Relaxed structures from a DFT study of the reaction N-H* + MoO2Cl2 → N-MoO2Cl* + HCl (first ligand exchange) on TiN(111), with a full layer of NH in the places of the next N

They can include metastable forms and reference structures, such as a clean host or a free molecule. Learned potentials proposed many of the starting structures, and made any amorphous part.

A slab (Cl2H12MoN48O14Ti48, net moment 0.8 μB), relaxed in r2SCAN+rVV10 with the first 48 atoms held:
125
Lattice="10.3475 0 0 -5.1737 8.9612 0 0 0 27.5" pbc="T T F"
O 1.725 0 6
O 6.898 0 6
O -0.862 1.494 6
O 4.311 1.494 6
O 1.725 2.987 6
O 6.898 2.987 6
O -0.862 4.481 6
O 4.311 4.481 6
O -3.449 5.974 6
O 1.725 5.974 6
O -0.862 7.468 6
O 4.312 7.468 6
Ti 3.449 0 6.95
Ti 8.623 0 6.95
Ti 0.862 1.494 6.95
Ti 6.036 1.494 6.95
Ti -1.725 2.987 6.95
Ti 3.449 2.987 6.95
Ti 0.862 4.481 6.95
Ti 6.036 4.481 6.95
Ti -1.725 5.974 6.95
Ti 3.449 5.974 6.95
Ti -4.311 7.468 6.95
Ti 0.862 7.468 6.95
N 0 0 8.169
N 5.174 0 8.169
N 2.587 1.494 8.169
N 7.761 1.494 8.169
N 0 2.987 8.169
N 5.174 2.987 8.169
N -2.587 4.481 8.169
N 2.587 4.481 8.169
N 0 5.974 8.169
N 5.174 5.974 8.169
N -2.587 7.468 8.169
N 2.587 7.468 8.169
Ti 1.725 0 9.389
Ti 6.898 0 9.389
Ti -0.862 1.494 9.389
Ti 4.311 1.494 9.389
Ti 1.725 2.987 9.389
Ti 6.898 2.987 9.389
Ti -0.862 4.481 9.389
Ti 4.311 4.481 9.389
Ti -3.449 5.974 9.389
Ti 1.725 5.974 9.389
Ti -0.862 7.468 9.389
Ti 4.312 7.468 9.389
N 3.45 0.001 10.61
N 8.622 0.001 10.609
N 0.863 1.496 10.611
N 6.036 1.493 10.611
N -1.724 2.988 10.612
N 3.45 2.988 10.611
N 0.862 4.482 10.611
N 6.038 4.479 10.61
N -1.724 5.974 10.611
N 3.449 5.974 10.608
N -4.31 7.468 10.608
N 0.861 7.468 10.612
Ti 0 0.003 11.823
Ti 5.17 0.002 11.833
Ti 2.589 1.497 11.831
Ti 7.761 1.494 11.833
Ti 0.004 2.989 11.834
Ti 5.178 2.986 11.833
Ti -2.586 4.481 11.834
Ti 2.587 4.483 11.831
Ti -0.003 5.975 11.835
Ti 5.174 5.973 11.822
Ti -2.583 7.469 11.828
Ti 2.587 7.469 11.826
N 1.728 0.003 13.042
N 6.899 0.002 13.048
N -0.862 1.494 13.05
N 4.311 4.479 13.046
N -3.447 5.974 13.045
N 1.724 5.974 13.049
N 4.31 7.468 13.04
N 4.312 1.494 13.056
N 1.725 2.988 13.054
N 6.899 2.986 13.054
N -0.863 4.482 13.058
N -0.864 7.468 13.055
Ti 8.631 0.002 14.294
Ti 0.858 1.489 14.292
Ti 6.038 1.498 14.302
Ti 3.444 2.985 14.299
Ti 8.619 2.992 14.297
Ti 0.864 4.481 14.301
Ti 6.031 4.485 14.287
Ti -1.724 5.982 14.309
Ti 3.452 5.976 14.286
Ti -4.311 7.466 14.268
Ti 0.872 7.47 14.287
Ti -1.722 8.956 14.301
N 0 0.002 15.331
N 2.588 4.482 15.349
N 5.177 5.979 15.331
N 2.592 7.465 15.34
N 5.18 0.001 15.354
N 2.582 1.488 15.356
N 7.76 1.494 15.35
N -0.001 2.987 15.353
N 5.172 2.992 15.354
N 7.757 4.485 15.356
N 0.005 5.976 15.355
N -2.592 7.471 15.352
H 5.162 5.984 16.349
H -5.07 8.848 16.341
H 7.8 1.422 16.365
H 2.563 1.461 16.371
H 0.004 2.961 16.368
H 5.165 3.019 16.37
H 7.724 4.491 16.371
H 2.641 4.555 16.363
H 0.02 6 16.371
H -2.737 7.51 16.36
H 2.596 7.505 16.358
H 0.024 8.947 16.37
O -4.34 7.931 18.007
Cl 3.913 5.408 18.519
Cl 2.824 8.769 18.516
Mo 4.713 7.525 19.069
O 5.072 7.646 20.713

A slab (Cl2H12MoN48O14Ti48), relaxed in r2SCAN+rVV10 with the first 48 atoms held:
125
Lattice="10.3475 0 0 -5.1737 8.9612 0 0 0 27.5" pbc="T T F"
O 1.725 0 6
O 6.898 0 6
O -0.862 1.494 6
O 4.311 1.494 6
O 1.725 2.987 6
O 6.898 2.987 6
O -0.862 4.481 6
O 4.311 4.481 6
O -3.449 5.974 6
O 1.725 5.974 6
O -0.862 7.468 6
O 4.312 7.468 6
Ti 3.449 0 6.95
Ti 8.623 0 6.95
Ti 0.862 1.494 6.95
Ti 6.036 1.494 6.95
Ti -1.725 2.987 6.95
Ti 3.449 2.987 6.95
Ti 0.862 4.481 6.95
Ti 6.036 4.481 6.95
Ti -1.725 5.974 6.95
Ti 3.449 5.974 6.95
Ti -4.311 7.468 6.95
Ti 0.862 7.468 6.95
N 0 0 8.169
N 5.174 0 8.169
N 2.587 1.494 8.169
N 7.761 1.494 8.169
N 0 2.987 8.169
N 5.174 2.987 8.169
N -2.587 4.481 8.169
N 2.587 4.481 8.169
N 0 5.974 8.169
N 5.174 5.974 8.169
N -2.587 7.468 8.169
N 2.587 7.468 8.169
Ti 1.725 0 9.389
Ti 6.898 0 9.389
Ti -0.862 1.494 9.389
Ti 4.311 1.494 9.389
Ti 1.725 2.987 9.389
Ti 6.898 2.987 9.389
Ti -0.862 4.481 9.389
Ti 4.311 4.481 9.389
Ti -3.449 5.974 9.389
Ti 1.725 5.974 9.389
Ti -0.862 7.468 9.389
Ti 4.312 7.468 9.389
N 3.449 0 10.61
N 8.624 0.002 10.61
N 0.863 1.494 10.611
N 6.037 1.494 10.611
N -1.725 2.988 10.611
N 3.45 2.987 10.611
N 0.863 4.48 10.609
N 6.036 4.481 10.612
N -1.726 5.974 10.609
N 3.45 5.974 10.609
N -4.312 7.469 10.612
N 0.863 7.469 10.609
Ti 0.001 0.004 11.834
Ti 5.174 0.003 11.83
Ti 2.589 1.491 11.832
Ti 7.763 1.496 11.833
Ti 0 2.987 11.832
Ti 5.175 2.985 11.834
Ti -2.587 4.482 11.832
Ti 2.589 4.482 11.829
Ti -0.001 5.975 11.825
Ti 5.174 5.974 11.834
Ti -2.588 7.469 11.831
Ti 2.589 7.47 11.828
N 6.898 0.003 13.047
N 1.724 2.985 13.047
N -0.863 4.48 13.047
N 1.726 5.974 13.044
N -0.864 7.47 13.045
N 1.725 0.001 13.055
N -0.861 1.495 13.055
N 4.312 1.492 13.055
N 6.899 2.987 13.055
N 4.312 4.481 13.051
N -3.45 5.975 13.052
N 4.313 7.468 13.05
Ti 3.453 0.004 14.298
Ti 0.861 1.499 14.3
Ti 6.035 1.49 14.301
Ti -1.721 2.985 14.299
Ti 3.449 2.992 14.286
Ti 0.86 4.487 14.282
Ti 6.037 4.481 14.296
Ti -1.722 5.975 14.285
Ti 3.447 5.975 14.295
Ti -4.309 7.467 14.296
Ti 0.863 7.467 14.274
Ti 3.451 8.959 14.286
N 2.587 4.482 15.342
N -0.003 5.974 15.332
N 5.175 5.975 15.349
N 2.585 7.468 15.342
N 2.586 1.499 15.355
N 7.76 1.49 15.356
N 0.003 2.991 15.354
N 5.173 2.989 15.354
N -2.585 4.481 15.354
N -2.582 7.467 15.355
N 0.002 8.956 15.354
N 5.173 8.959 15.355
H 0.005 6.037 16.347
H 2.588 1.513 16.371
H 7.767 1.477 16.371
H 5.158 2.99 16.369
H 0.067 3.088 16.365
H 2.52 4.438 16.355
H -2.569 4.493 16.369
H 5.105 5.979 16.364
H -2.562 7.461 16.37
H 2.563 7.495 16.358
H 0.046 8.852 16.365
H 5.16 8.954 16.37
O 0.698 7.251 18.124
O 1.089 4.452 18.151
Cl 3.796 6.266 18.638
Mo 1.529 5.946 18.844
Cl 1.208 5.922 21.092

A slab (Cl2H12MoN48O14Ti48, net moment 0.7 μB), relaxed in r2SCAN+rVV10 with the first 48 atoms held:
125
Lattice="10.3475 0 0 -5.1737 8.9612 0 0 0 27.5" pbc="T T F"
O 1.725 0 6
O 6.898 0 6
O -0.862 1.494 6
O 4.311 1.494 6
O 1.725 2.987 6
O 6.898 2.987 6
O -0.862 4.481 6
O 4.311 4.481 6
O -3.449 5.974 6
O 1.725 5.974 6
O -0.862 7.468 6
O 4.312 7.468 6
Ti 3.449 0 6.95
Ti 8.623 0 6.95
Ti 0.862 1.494 6.95
Ti 6.036 1.494 6.95
Ti -1.725 2.987 6.95
Ti 3.449 2.987 6.95
Ti 0.862 4.481 6.95
Ti 6.036 4.481 6.95
Ti -1.725 5.974 6.95
Ti 3.449 5.974 6.95
Ti -4.311 7.468 6.95
Ti 0.862 7.468 6.95
N 0 0 8.169
N 5.174 0 8.169
N 2.587 1.494 8.169
N 7.761 1.494 8.169
N 0 2.987 8.169
N 5.174 2.987 8.169
N -2.587 4.481 8.169
N 2.587 4.481 8.169
N 0 5.974 8.169
N 5.174 5.974 8.169
N -2.587 7.468 8.169
N 2.587 7.468 8.169
Ti 1.725 0 9.389
Ti 6.898 0 9.389
Ti -0.862 1.494 9.389
Ti 4.311 1.494 9.389
Ti 1.725 2.987 9.389
Ti 6.898 2.987 9.389
Ti -0.862 4.481 9.389
Ti 4.311 4.481 9.389
Ti -3.449 5.974 9.389
Ti 1.725 5.974 9.389
Ti -0.862 7.468 9.389
Ti 4.312 7.468 9.389
N 3.449 0 10.611
N 8.625 0.002 10.61
N 0.863 1.494 10.61
N 6.037 1.495 10.611
N -1.724 2.988 10.611
N 3.45 2.986 10.61
N 0.862 4.48 10.609
N 6.036 4.481 10.61
N -1.726 5.974 10.609
N 3.45 5.975 10.609
N -4.312 7.469 10.612
N 0.863 7.469 10.607
Ti 0.002 0.005 11.833
Ti 5.174 0.003 11.829
Ti 2.588 1.491 11.832
Ti 7.763 1.496 11.833
Ti 0.001 2.985 11.831
Ti 5.176 2.986 11.834
Ti -2.588 4.484 11.832
Ti 2.589 4.481 11.826
Ti -0.001 5.976 11.823
Ti 5.174 5.974 11.833
Ti -2.588 7.468 11.831
Ti 2.588 7.47 11.825
N 6.899 0.003 13.046
N 1.724 2.986 13.046
N -0.863 4.48 13.046
N 1.726 5.974 13.042
N -0.865 7.47 13.043
N 4.312 7.467 13.049
N 1.725 0.001 13.055
N -0.861 1.495 13.056
N 4.312 1.492 13.054
N 6.899 2.986 13.055
N 4.312 4.481 13.051
N -3.45 5.975 13.053
Ti 3.454 0.004 14.3
Ti 0.86 1.498 14.303
Ti 6.034 1.489 14.304
Ti -1.72 2.984 14.301
Ti 3.448 2.993 14.286
Ti 0.859 4.487 14.282
Ti 6.037 4.482 14.298
Ti -1.721 5.975 14.287
Ti 3.447 5.974 14.297
Ti -4.308 7.467 14.298
Ti 0.864 7.467 14.271
Ti 3.451 8.958 14.287
N 2.588 4.482 15.339
N -0.002 5.974 15.327
N 5.175 5.975 15.348
N 2.585 7.468 15.339
N 2.586 1.5 15.355
N 7.76 1.489 15.356
N 0.004 2.991 15.353
N 5.173 2.989 15.353
N -2.584 4.481 15.353
N -2.58 7.467 15.355
N 0.003 8.955 15.353
N 5.173 8.958 15.354
H 0.018 6.061 16.342
H 2.586 1.517 16.371
H 7.769 1.473 16.371
H 5.153 2.99 16.368
H 0.079 3.102 16.363
H 2.505 4.434 16.352
H -2.569 4.491 16.368
H 5.09 5.982 16.362
H -2.559 7.461 16.37
H 2.556 7.487 16.356
H 0.052 8.835 16.364
H 5.155 8.949 16.37
O 1.132 4.407 18.105
O 0.69 7.231 18.068
Cl 3.809 6.288 18.588
Mo 1.533 5.925 18.788
Cl 1.286 5.914 21.053

A slab (Cl2H12MoN48O14Ti48), relaxed in r2SCAN+rVV10 with the first 48 atoms held:
125
Lattice="10.3475 0 0 -5.1737 8.9612 0 0 0 27.5" pbc="T T F"
O 1.725 0 6
O 6.898 0 6
O -0.862 1.494 6
O 4.311 1.494 6
O 1.725 2.987 6
O 6.898 2.987 6
O -0.862 4.481 6
O 4.311 4.481 6
O -3.449 5.974 6
O 1.725 5.974 6
O -0.862 7.468 6
O 4.312 7.468 6
Ti 3.449 0 6.95
Ti 8.623 0 6.95
Ti 0.862 1.494 6.95
Ti 6.036 1.494 6.95
Ti -1.725 2.987 6.95
Ti 3.449 2.987 6.95
Ti 0.862 4.481 6.95
Ti 6.036 4.481 6.95
Ti -1.725 5.974 6.95
Ti 3.449 5.974 6.95
Ti -4.311 7.468 6.95
Ti 0.862 7.468 6.95
N 0 0 8.169
N 5.174 0 8.169
N 2.587 1.494 8.169
N 7.761 1.494 8.169
N 0 2.987 8.169
N 5.174 2.987 8.169
N -2.587 4.481 8.169
N 2.587 4.481 8.169
N 0 5.974 8.169
N 5.174 5.974 8.169
N -2.587 7.468 8.169
N 2.587 7.468 8.169
Ti 1.725 0 9.389
Ti 6.898 0 9.389
Ti -0.862 1.494 9.389
Ti 4.311 1.494 9.389
Ti 1.725 2.987 9.389
Ti 6.898 2.987 9.389
Ti -0.862 4.481 9.389
Ti 4.311 4.481 9.389
Ti -3.449 5.974 9.389
Ti 1.725 5.974 9.389
Ti -0.862 7.468 9.389
Ti 4.312 7.468 9.389
N 3.449 0 10.611
N 8.623 0.002 10.61
N 0.863 1.494 10.61
N 6.037 1.495 10.611
N -1.725 2.989 10.61
N 3.45 2.986 10.61
N 0.863 4.48 10.61
N 6.036 4.481 10.612
N -1.725 5.974 10.61
N 3.45 5.974 10.609
N -4.311 7.468 10.611
N 0.862 7.468 10.609
Ti 0.003 0.002 11.83
Ti 5.176 0 11.83
Ti 2.587 1.495 11.833
Ti 7.762 1.498 11.832
Ti -0.001 2.986 11.831
Ti 5.174 2.987 11.836
Ti -2.585 4.482 11.833
Ti 2.591 4.48 11.83
Ti 0 5.976 11.827
Ti 5.175 5.976 11.833
Ti -2.59 7.467 11.833
Ti 2.588 7.469 11.825
N 6.897 0 13.047
N 1.725 2.986 13.05
N -0.864 4.48 13.049
N 1.724 5.977 13.043
N -0.862 7.467 13.048
N 4.315 7.467 13.046
N 1.724 0 13.053
N -0.861 1.495 13.051
N 4.311 1.495 13.053
N 6.899 2.987 13.055
N 4.312 4.48 13.054
N -3.449 5.975 13.055
Ti 3.454 0.005 14.287
Ti 8.624 0.001 14.271
Ti 0.859 1.494 14.296
Ti 6.034 1.492 14.301
Ti 3.444 2.994 14.303
Ti 8.622 2.986 14.298
Ti 0.86 4.48 14.273
Ti 6.036 4.484 14.294
Ti -1.719 5.977 14.295
Ti 3.448 5.971 14.285
Ti -4.308 7.472 14.301
Ti 0.865 7.467 14.296
N 5.174 0.003 15.344
N 2.583 4.483 15.347
N -0.001 5.975 15.341
N 2.585 7.464 15.337
N 2.586 1.495 15.355
N 7.761 1.49 15.353
N 0 2.99 15.353
N 5.173 2.989 15.356
N -2.585 4.482 15.356
N 5.17 5.979 15.355
N -2.583 7.471 15.354
N 5.169 8.96 15.354
H 2.692 7.508 16.346
H 7.771 1.44 16.368
H 2.596 1.483 16.37
H 0.029 3.032 16.367
H 5.167 2.978 16.371
H -2.574 4.488 16.371
H 2.495 4.552 16.359
H 0.08 5.926 16.354
H 5.143 5.99 16.371
H -2.528 7.482 16.369
H -0.019 8.876 16.36
H 5.13 8.953 16.369
O 1.392 5.539 18.118
O 0.042 8.02 18.23
Cl 3.307 8.17 18.671
Mo 1.296 7.064 18.877
Cl 1.062 6.838 21.123

A slab (Cl2H12MoN48O14Ti48, net moment 0.7 μB), relaxed in r2SCAN+rVV10 with the first 48 atoms held:
125
Lattice="10.3475 0 0 -5.1737 8.9612 0 0 0 27.5" pbc="T T F"
O 1.725 0 6
O 6.898 0 6
O -0.862 1.494 6
O 4.311 1.494 6
O 1.725 2.987 6
O 6.898 2.987 6
O -0.862 4.481 6
O 4.311 4.481 6
O -3.449 5.974 6
O 1.725 5.974 6
O -0.862 7.468 6
O 4.312 7.468 6
Ti 3.449 0 6.95
Ti 8.623 0 6.95
Ti 0.862 1.494 6.95
Ti 6.036 1.494 6.95
Ti -1.725 2.987 6.95
Ti 3.449 2.987 6.95
Ti 0.862 4.481 6.95
Ti 6.036 4.481 6.95
Ti -1.725 5.974 6.95
Ti 3.449 5.974 6.95
Ti -4.311 7.468 6.95
Ti 0.862 7.468 6.95
N 0 0 8.169
N 5.174 0 8.169
N 2.587 1.494 8.169
N 7.761 1.494 8.169
N 0 2.987 8.169
N 5.174 2.987 8.169
N -2.587 4.481 8.169
N 2.587 4.481 8.169
N 0 5.974 8.169
N 5.174 5.974 8.169
N -2.587 7.468 8.169
N 2.587 7.468 8.169
Ti 1.725 0 9.389
Ti 6.898 0 9.389
Ti -0.862 1.494 9.389
Ti 4.311 1.494 9.389
Ti 1.725 2.987 9.389
Ti 6.898 2.987 9.389
Ti -0.862 4.481 9.389
Ti 4.311 4.481 9.389
Ti -3.449 5.974 9.389
Ti 1.725 5.974 9.389
Ti -0.862 7.468 9.389
Ti 4.312 7.468 9.389
N 3.449 0.001 10.611
N 8.624 0.002 10.61
N 0.863 1.494 10.61
N 6.037 1.496 10.61
N -1.725 2.988 10.61
N 3.45 2.987 10.61
N 0.863 4.48 10.61
N 6.036 4.481 10.613
N -1.726 5.975 10.61
N 3.451 5.974 10.609
N -4.312 7.468 10.61
N 0.863 7.469 10.608
Ti 0.004 0.001 11.832
Ti 5.177 0.001 11.826
Ti 2.586 1.497 11.833
Ti 7.761 1.499 11.832
Ti 0 2.986 11.831
Ti 5.173 2.987 11.836
Ti -2.584 4.483 11.834
Ti 2.592 4.48 11.829
Ti 0 5.976 11.824
Ti 5.173 5.977 11.833
Ti -2.591 7.466 11.832
Ti 2.587 7.468 11.824
N 6.896 -0.001 13.046
N -0.864 4.48 13.049
N 1.725 5.977 13.04
N -0.861 7.465 13.043
N 4.315 7.467 13.048
N 1.723 0 13.053
N -0.861 1.496 13.051
N 4.311 1.497 13.05
N 1.727 2.987 13.052
N 6.899 2.987 13.055
N 4.311 4.48 13.055
N -3.448 5.976 13.056
Ti 3.451 0.007 14.274
Ti 0.86 1.493 14.297
Ti 6.033 1.492 14.3
Ti 3.442 2.996 14.311
Ti 8.62 2.981 14.305
Ti 0.859 4.48 14.271
Ti 6.037 4.483 14.292
Ti -1.716 5.978 14.3
Ti 3.449 5.973 14.288
Ti -4.302 7.471 14.308
Ti 0.864 7.47 14.294
Ti 3.45 8.959 14.274
N 5.175 0.005 15.338
N 7.761 1.492 15.347
N -0.001 5.976 15.337
N 2.586 7.463 15.338
N 10.344 -0.001 15.355
N 2.587 1.493 15.353
N 0 2.99 15.352
N 5.173 2.988 15.357
N -2.585 4.482 15.355
N 2.58 4.487 15.351
N 5.172 5.977 15.355
N -2.58 7.473 15.352
H 0.115 5.931 16.349
H 10.299 0 16.37
H 7.747 1.401 16.361
H 2.604 1.463 16.369
H 0.026 3.026 16.367
H 5.182 2.965 16.372
H -2.572 4.5 16.37
H 2.496 4.582 16.362
H 5.148 5.978 16.371
H -2.479 7.502 16.364
H 2.63 7.481 16.354
H -0.095 8.888 16.35
O 1.394 5.89 18.068
O -0.557 7.983 18.164
Cl 2.583 8.924 18.56
Mo 0.898 7.354 18.808
Cl 0.795 7.156 21.076

A slab (Cl2H12MoN48O14Ti48), relaxed in r2SCAN+rVV10 with the first 48 atoms held:
125
Lattice="10.3475 0 0 -5.1737 8.9612 0 0 0 27.5" pbc="T T F"
O 1.725 0 6
O 6.898 0 6
O -0.862 1.494 6
O 4.311 1.494 6
O 1.725 2.987 6
O 6.898 2.987 6
O -0.862 4.481 6
O 4.311 4.481 6
O -3.449 5.974 6
O 1.725 5.974 6
O -0.862 7.468 6
O 4.312 7.468 6
Ti 3.449 0 6.95
Ti 8.623 0 6.95
Ti 0.862 1.494 6.95
Ti 6.036 1.494 6.95
Ti -1.725 2.987 6.95
Ti 3.449 2.987 6.95
Ti 0.862 4.481 6.95
Ti 6.036 4.481 6.95
Ti -1.725 5.974 6.95
Ti 3.449 5.974 6.95
Ti -4.311 7.468 6.95
Ti 0.862 7.468 6.95
N 0 0 8.169
N 5.174 0 8.169
N 2.587 1.494 8.169
N 7.761 1.494 8.169
N 0 2.987 8.169
N 5.174 2.987 8.169
N -2.587 4.481 8.169
N 2.587 4.481 8.169
N 0 5.974 8.169
N 5.174 5.974 8.169
N -2.587 7.468 8.169
N 2.587 7.468 8.169
Ti 1.725 0 9.389
Ti 6.898 0 9.389
Ti -0.862 1.494 9.389
Ti 4.311 1.494 9.389
Ti 1.725 2.987 9.389
Ti 6.898 2.987 9.389
Ti -0.862 4.481 9.389
Ti 4.311 4.481 9.389
Ti -3.449 5.974 9.389
Ti 1.725 5.974 9.389
Ti -0.862 7.468 9.389
Ti 4.312 7.468 9.389
N 3.449 0.001 10.61
N 8.624 0.001 10.609
N 0.863 1.495 10.61
N 6.036 1.494 10.61
N -1.724 2.988 10.611
N 3.45 2.987 10.611
N 0.862 4.481 10.611
N 6.037 4.48 10.609
N -1.725 5.974 10.61
N 3.449 5.974 10.609
N -4.311 7.469 10.609
N 0.862 7.468 10.609
Ti 0.001 0.004 11.827
Ti 5.173 0.003 11.832
Ti 2.588 1.493 11.833
Ti 7.761 1.494 11.831
Ti 0.001 2.986 11.835
Ti 5.178 2.987 11.831
Ti -2.586 4.482 11.832
Ti 2.588 4.484 11.831
Ti -0.002 5.975 11.832
Ti 5.174 5.972 11.826
Ti -2.586 7.469 11.831
Ti 2.587 7.469 11.826
N 6.898 0.002 13.048
N 4.312 4.482 13.049
N -3.448 5.973 13.048
N 1.726 5.974 13.048
N 4.31 7.467 13.041
N 1.725 0.002 13.051
N -0.861 1.494 13.052
N 4.312 1.494 13.052
N 1.723 2.985 13.052
N 6.898 2.988 13.053
N -0.863 4.481 13.053
N -0.863 7.469 13.052
Ti 8.626 0.005 14.284
Ti 0.861 1.487 14.307
Ti 6.034 1.496 14.298
Ti -1.727 2.991 14.291
Ti 3.448 2.987 14.285
Ti 0.862 4.48 14.294
Ti 6.031 4.487 14.295
Ti -1.721 5.977 14.297
Ti 3.448 5.977 14.294
Ti -4.31 7.47 14.275
Ti 0.866 7.468 14.283
Ti -1.721 8.959 14.294
N 5.172 2.989 15.349
N 2.584 4.482 15.345
N 0.002 5.975 15.347
N 5.174 5.976 15.341
N 2.592 7.471 15.339
N 5.173 8.956 15.349
N 2.588 1.495 15.356
N 7.761 1.493 15.353
N 0 2.989 15.355
N -2.589 4.482 15.355
N -2.589 7.467 15.352
N 0.004 8.96 15.355
H 2.595 1.505 16.371
H 7.772 1.475 16.368
H 0.006 2.99 16.37
H 5.146 3.036 16.364
H 2.616 4.464 16.362
H 7.744 4.486 16.37
H 0.058 5.989 16.362
H 5.161 6.073 16.354
H -2.626 7.471 16.367
H 2.587 7.49 16.355
H 5.13 8.837 16.36
H 0.021 8.936 16.371
O 4.577 7.418 18.071
Cl 4.056 4.201 18.57
Cl 1.422 6.628 18.591
Mo 3.658 6.408 19.103
O 3.943 6.704 20.736

A slab (Cl2H12MoN48O14Ti48, net moment 0.8 μB), relaxed in r2SCAN+rVV10 with the first 48 atoms held:
125
Lattice="10.3475 0 0 -5.1737 8.9612 0 0 0 27.5" pbc="T T F"
O 1.725 0 6
O 6.898 0 6
O -0.862 1.494 6
O 4.311 1.494 6
O 1.725 2.987 6
O 6.898 2.987 6
O -0.862 4.481 6
O 4.311 4.481 6
O -3.449 5.974 6
O 1.725 5.974 6
O -0.862 7.468 6
O 4.312 7.468 6
Ti 3.449 0 6.95
Ti 8.623 0 6.95
Ti 0.862 1.494 6.95
Ti 6.036 1.494 6.95
Ti -1.725 2.987 6.95
Ti 3.449 2.987 6.95
Ti 0.862 4.481 6.95
Ti 6.036 4.481 6.95
Ti -1.725 5.974 6.95
Ti 3.449 5.974 6.95
Ti -4.311 7.468 6.95
Ti 0.862 7.468 6.95
N 0 0 8.169
N 5.174 0 8.169
N 2.587 1.494 8.169
N 7.761 1.494 8.169
N 0 2.987 8.169
N 5.174 2.987 8.169
N -2.587 4.481 8.169
N 2.587 4.481 8.169
N 0 5.974 8.169
N 5.174 5.974 8.169
N -2.587 7.468 8.169
N 2.587 7.468 8.169
Ti 1.725 0 9.389
Ti 6.898 0 9.389
Ti -0.862 1.494 9.389
Ti 4.311 1.494 9.389
Ti 1.725 2.987 9.389
Ti 6.898 2.987 9.389
Ti -0.862 4.481 9.389
Ti 4.311 4.481 9.389
Ti -3.449 5.974 9.389
Ti 1.725 5.974 9.389
Ti -0.862 7.468 9.389
Ti 4.312 7.468 9.389
N 3.449 0.001 10.611
N 8.624 0.002 10.608
N 0.864 1.496 10.609
N 6.037 1.494 10.611
N -1.724 2.988 10.613
N 3.45 2.986 10.61
N 0.861 4.481 10.612
N 6.037 4.48 10.609
N -1.725 5.974 10.61
N 3.449 5.975 10.608
N -4.31 7.469 10.61
N 0.861 7.468 10.609
Ti 0.001 0.007 11.827
Ti 5.173 0.002 11.831
Ti 2.586 1.494 11.833
Ti 7.762 1.493 11.832
Ti 0.002 2.986 11.836
Ti 5.178 2.988 11.832
Ti -2.587 4.483 11.833
Ti 2.588 4.484 11.827
Ti -0.003 5.975 11.831
Ti 5.174 5.973 11.823
Ti -2.584 7.468 11.83
Ti 2.587 7.47 11.822
N 6.899 0.003 13.048
N 4.313 4.483 13.047
N -3.447 5.972 13.048
N 1.726 5.974 13.044
N 4.309 7.467 13.037
N 1.725 0.003 13.051
N -0.861 1.493 13.054
N 4.312 1.493 13.053
N 1.723 2.986 13.052
N 6.898 2.988 13.054
N -0.862 4.481 13.053
N -0.863 7.469 13.052
Ti 8.626 0.002 14.289
Ti 0.858 1.483 14.312
Ti 6.032 1.499 14.303
Ti -1.726 2.989 14.292
Ti 3.445 2.988 14.284
Ti 0.864 4.48 14.295
Ti 6.032 4.489 14.301
Ti -1.717 5.976 14.303
Ti 3.449 5.975 14.293
Ti -4.308 7.468 14.271
Ti 0.868 7.469 14.279
Ti -1.72 8.96 14.298
N 5.171 2.99 15.348
N 2.584 4.484 15.342
N 0.004 5.976 15.346
N 5.174 5.976 15.336
N 2.593 7.47 15.335
N 5.173 8.954 15.348
N 2.588 1.495 15.356
N 7.76 1.493 15.353
N 0.001 2.988 15.355
N -2.587 4.483 15.355
N -2.589 7.467 15.351
N 0.005 8.959 15.354
H 5.143 6.113 16.346
H 2.596 1.513 16.372
H 7.773 1.468 16.369
H 0.012 2.993 16.371
H 5.126 3.053 16.363
H 2.63 4.471 16.36
H 7.744 4.485 16.37
H 0.085 5.994 16.361
H -2.639 7.472 16.366
H 2.569 7.465 16.353
H 5.129 8.801 16.356
H 0.029 8.925 16.37
O 4.672 7.37 17.996
Cl 3.972 4.158 18.506
Cl 1.474 6.629 18.509
Mo 3.724 6.404 19.063
O 3.992 6.676 20.706
